Relaxed surfaces of HfTi6N7 (R-3)

Miller indices refer to the conventional cell with roughly a = 8.0 Å, c = 7.4 Å. A slab's termination, or an adsorbate's site, needn't be the most stable one. Unless it was free, the lattice is the bulk crystal's, which may come from another functional.

A (3-2-12) slab (4 Hf, 28 N and 24 Ti atoms), relaxed in r2SCAN:
56
Lattice="6.7803 0 0 -1.3405 9.4807 0 0 0 21.5452" pbc="T T F"
N 6.775 0.005 7.519
N 2.705 1.313 7.532
N 5.467 2.696 7.527
N 1.326 4.079 7.524
N 4.094 5.457 7.527
N 0.013 6.776 7.536
N 2.723 8.121 7.531
Hf 3.401 3.388 7.587
Ti 4.735 0.614 7.705
Ti 0.637 2.028 7.704
Ti -0.626 4.78 7.715
Ti 2.025 6.158 7.694
Ti 4.767 7.428 7.693
Ti 0.703 8.784 7.694
N 3.389 3.391 9.649
N 2.059 6.096 9.635
N 4.717 0.705 9.692
N 0.691 2.056 9.684
Ti 5.429 2.735 9.749
Ti 1.338 4.044 9.744
N -0.661 4.735 9.687
Ti 4.123 5.425 9.747
Ti -0.001 6.744 9.718
N 4.744 7.414 9.684
Ti 2.714 8.151 9.72
N 0.723 8.788 9.682
Hf -1.339 9.474 9.749
Ti 2.731 1.348 9.773
Ti 4.707 0.673 11.798
Ti 0.711 2.054 11.801
Ti 3.401 3.362 11.797
Ti 6.099 4.749 11.773
Hf 2.048 6.104 11.797
Ti 4.775 7.427 11.826
Ti 0.711 8.835 11.827
N 6.771 0.001 11.911
N 2.711 1.363 11.858
N 5.441 2.707 11.896
N 1.359 4.041 11.861
N 4.113 5.393 11.854
N -0.014 6.79 11.863
N 2.745 8.165 11.862
Ti 2.676 1.318 13.83
Ti 1.412 4.07 13.841
Ti 4.095 5.484 13.84
Ti 0.006 6.794 13.851
Ti 2.722 8.15 13.852
Ti -1.316 9.421 13.851
N 4.736 0.64 14.019
N 0.724 2.019 14.021
Hf 5.429 2.709 13.959
N 3.363 3.402 14.018
N -0.656 4.784 14.013
N 2.055 6.092 14.026
N 4.766 7.457 14.014
N 0.696 8.803 14.01

A (3-2-12) slab with Cl added as an adsorbate (1 Cl, 4 Hf, 28 N and 24 Ti atoms), relaxed in r2SCAN with the first 28 atoms held:
57
Lattice="6.7803 0 0 -1.3405 9.4807 0 0 0 21.5452" pbc="T T F"
N 6.775 0.005 6.269
N 2.705 1.313 6.282
N 5.467 2.696 6.277
Hf 3.401 3.388 6.337
N 1.326 4.079 6.274
N 4.094 5.457 6.277
N 0.013 6.776 6.286
N 2.723 8.121 6.281
Ti 2.025 6.158 6.444
Ti 4.767 7.428 6.443
Ti 0.703 8.784 6.444
Ti 4.735 0.614 6.455
Ti 0.637 2.028 6.454
Ti -0.626 4.78 6.465
N 4.717 0.705 8.442
N 0.691 2.056 8.434
N 3.389 3.391 8.399
N -0.661 4.735 8.437
N 2.059 6.096 8.385
N 4.744 7.414 8.434
N 0.723 8.788 8.432
Ti 2.731 1.348 8.523
Ti 5.429 2.735 8.499
Ti 1.338 4.044 8.494
Ti 4.123 5.425 8.497
Ti -0.001 6.744 8.468
Ti 2.714 8.151 8.47
Hf -1.339 9.474 8.499
Ti 6.078 4.706 10.54
Hf 2.039 6.099 10.542
Ti 4.726 0.716 10.561
N 2.699 1.372 10.61
Ti 0.651 2.073 10.565
Ti 3.454 3.345 10.563
N 1.368 4.034 10.614
N 4.105 5.394 10.604
N -0.018 6.786 10.616
Ti 4.776 7.425 10.57
N 2.749 8.168 10.616
Ti 0.725 8.841 10.565
N 5.437 2.706 10.67
N 5.437 9.479 10.661
Ti 2.675 1.323 12.574
Ti 1.401 4.068 12.588
Ti 4.099 5.482 12.59
Ti 0.01 6.797 12.595
Ti 2.718 8.153 12.596
Ti -1.313 9.423 12.598
N 4.737 0.638 12.72
N 0.724 2.022 12.723
N 3.359 3.4 12.715
N -0.66 4.786 12.713
N 0.699 8.805 12.744
N 2.052 6.091 12.763
N 4.765 7.458 12.752
Hf 5.426 2.704 13
Cl 5.431 2.713 15.409

A (3-2-12) slab with Cl added as an adsorbate (1 Cl, 4 Hf, 28 N and 24 Ti atoms), relaxed in r2SCAN with the first 28 atoms held:
57
Lattice="6.7803 0 0 -1.3405 9.4807 0 0 0 21.5452" pbc="T T F"
N 6.775 0.005 6.269
N 2.705 1.313 6.282
N 5.467 2.696 6.277
Hf 3.401 3.388 6.337
N 1.326 4.079 6.274
N 4.094 5.457 6.277
N 0.013 6.776 6.286
N 2.723 8.121 6.281
Ti 2.025 6.158 6.444
Ti 4.767 7.428 6.443
Ti 0.703 8.784 6.444
Ti 4.735 0.614 6.455
Ti 0.637 2.028 6.454
Ti -0.626 4.78 6.465
N 4.717 0.705 8.442
N 0.691 2.056 8.434
N 3.389 3.391 8.399
N -0.661 4.735 8.437
N 2.059 6.096 8.385
N 4.744 7.414 8.434
N 0.723 8.788 8.432
Ti 2.731 1.348 8.523
Ti 5.429 2.735 8.499
Ti 1.338 4.044 8.494
Ti 4.123 5.425 8.497
Ti -0.001 6.744 8.468
Ti 2.714 8.151 8.47
Hf -1.339 9.474 8.499
Ti 3.415 3.379 10.548
Ti 6.078 4.756 10.531
Ti 4.701 0.675 10.555
N 2.71 1.368 10.606
Ti 0.714 2.055 10.557
N 1.358 4.041 10.614
N 4.11 5.396 10.645
Hf 2.069 6.094 10.551
N -0.008 6.783 10.62
Ti 4.769 7.402 10.555
N 2.744 8.159 10.619
Ti 0.703 8.83 10.572
N 5.442 2.707 10.655
N 5.424 9.477 10.66
Ti 2.673 1.317 12.575
Ti 1.418 4.065 12.594
Ti 0.002 6.783 12.602
Ti 2.711 8.153 12.608
Ti -1.321 9.424 12.594
Hf 5.42 2.726 12.73
N 3.349 3.368 12.702
N -0.634 4.781 12.695
N 2.032 6.102 12.742
N 4.764 7.475 12.716
N 4.733 0.644 12.763
N 0.72 2.019 12.762
Ti 4.087 5.509 12.82
N 0.688 8.802 12.753
Cl 4.163 5.325 15.158
